Relaxed crystal structures

CsNa(BF4)2 (R-3), relaxed in r2SCAN:
{"group": "R-3", "cell": {"a": 5.224, "c": 23.221}, "sites": [["Cs", "3a", 0, 0, 0], ["Na", "3b", 0, 0, 0.5], ["B", "6c", 0, 0, 0.2426], ["F", "6c", 0, 0, 0.3033], ["F", "18f", 0.0321, 0.2685, 0.2234]]}

LiBF4 (Pnma), relaxed in r2SCAN:
{"group": "Pnma", "cell": {"a": 8.374, "b": 6.454, "c": 4.618}, "sites": [["Li", "4a", 0, 0, 0], ["B", "4c", 0.1808, 0.25, 0.4673], ["F", "4c", 0.1291, 0.25, 0.756], ["F", "4c", 0.3502, 0.25, 0.4535], ["F", "8d", 0.1255, 0.0727, 0.3279]]}

LiBF4 (Pna21), relaxed in r2SCAN:
{"group": "Pna2_1", "cell": {"a": 8.336, "b": 4.672, "c": 6.524}, "sites": [["Li", "4a", 0.0165, -0.0387, 0.022], ["B", "4a", 0.1835, 0.4557, 0.2452], ["F", "4a", 0.1307, 0.7399, 0.2365], ["F", "4a", 0.3535, 0.4464, 0.2503], ["F", "4a", 0.1306, 0.309, 0.0722], ["F", "4a", 0.1262, 0.3253, 0.423]]}

NaLi3(BF4)4 (P2/m), relaxed in r2SCAN:
{"group": "P2/m", "cell": {"a": 7.787, "b": 5.144, "c": 6.406, "beta": 90.15}, "sites": [["Na", "1a", 0, 0, 0], ["Li", "1c", 0, 0, 0.5], ["Li", "1e", 0.5, 0.5, 0], ["Li", "1h", 0.5, 0.5, 0.5], ["B", "2m", 0.3618, 0, 0.2466], ["B", "2n", 0.8445, 0.5, 0.2692], ["F", "2m", 0.2792, 0, 0.055], ["F", "2m", 0.2438, 0, 0.4091], ["F", "4o", 0.466, 0.2255, 0.2598], ["F", "2n", 0.7489, 0.5, 0.0849], ["F", "2n", 0.7393, 0.5, 0.4427], ["F", "4o", 0.9509, 0.2771, 0.2737]]}

NaLi(BF4)2 (I-4m2), relaxed in r2SCAN:
{"group": "I-4m2", "cell": {"a": 6.636, "c": 5.744}, "sites": [["Li", "2a", 0, 0, 0], ["B", "2b", 0, 0, 0.5], ["B", "2c", 0, 0.5, 0.25], ["Na", "2d", 0, 0.5, 0.75], ["F", "8i", 0.1686, 0, 0.3534], ["F", "8i", 0.3282, 0, 0.893]]}

NaLi(BF4)2 (Pmma), relaxed in r2SCAN:
{"group": "Pmma", "cell": {"a": 6.63, "b": 5.218, "c": 7.978}, "sites": [["Na", "2a", 0, 0, 0], ["Li", "2d", 0, 0.5, 0.5], ["B", "2e", 0.25, 0, 0.3688], ["B", "2f", 0.25, 0.5, 0.834], ["F", "4i", 0.0777, 0, 0.2701], ["F", "4k", 0.25, 0.2234, 0.47], ["F", "4j", 0.0765, 0.5, 0.7361], ["F", "4k", 0.25, 0.2817, 0.9386]]}

NaLi3(BF4)4 (P2/m), relaxed in PBEsol:
{"group": "P2/m", "cell": {"a": 7.887, "b": 5.152, "c": 6.588, "beta": 90.25}, "sites": [["Na", "1a", 0, 0, 0], ["Li", "1c", 0, 0, 0.5], ["Li", "1e", 0.5, 0.5, 0], ["Li", "1h", 0.5, 0.5, 0.5], ["B", "2m", 0.3579, 0, 0.247], ["B", "2n", 0.84, 0.5, 0.2695], ["F", "2m", 0.277, 0, 0.0591], ["F", "2m", 0.2395, 0, 0.4041], ["F", "4o", 0.461, 0.2256, 0.261], ["F", "2n", 0.7444, 0.5, 0.0899], ["F", "2n", 0.736, 0.5, 0.439], ["F", "4o", 0.9453, 0.2767, 0.2736]]}

NaLi2(BF4)3 (Cmcm), relaxed in r2SCAN:
{"group": "Cmcm", "cell": {"a": 15.58, "b": 7.795, "c": 6.473}, "sites": [["Na", "4a", 0, 0, 0], ["Li", "8e", 0.3358, 0, 0], ["B", "4c", 0, 0.3748, 0.25], ["B", "8g", 0.3277, 0.3443, 0.25], ["F", "8f", 0, 0.2747, 0.0732], ["F", "8g", 0.0747, 0.4784, 0.25], ["F", "16h", 0.3307, 0.2433, 0.0731], ["F", "8g", 0.2516, 0.4437, 0.25], ["F", "8g", 0.3988, 0.4572, 0.25]]}

LiBF4 (P21), relaxed in r2SCAN:
{"group": "P2_1", "cell": {"a": 12.672, "b": 6.444, "c": 4.639, "beta": 97.95}, "sites": [["Li", "2a", 0.0097, 0.0233, -0.0304], ["Li", "2a", 0.3407, 0.0143, 0.64], ["Li", "2a", 0.6728, 0.016, 0.4107], ["B", "2a", 0.1218, 0.2493, 0.5048], ["F", "2a", 0.0886, 0.2423, 0.7802], ["F", "2a", 0.2347, 0.2521, 0.5299], ["F", "2a", 0.0849, 0.0739, 0.347], ["F", "2a", 0.0835, 0.429, 0.3596], ["B", "2a", 0.4527, 0.2472, 0.1897], ["F", "2a", 0.4217, 0.2408, 0.8869], ["F", "2a", 0.5656, 0.2511, 0.2482], ["F", "2a", 0.4152, 0.071, 0.316], ["F", "2a", 0.4128, 0.4261, 0.3031], ["B", "2a", 0.7879, 0.2492, 0.9666], ["F", "2a", 0.749, 0.2439, 0.6679], ["F", "2a", 0.9009, 0.2534, 0.0096], ["F", "2a", 0.7544, 0.0729, 0.1011], ["F", "2a", 0.752, 0.4278, 0.0911]]}
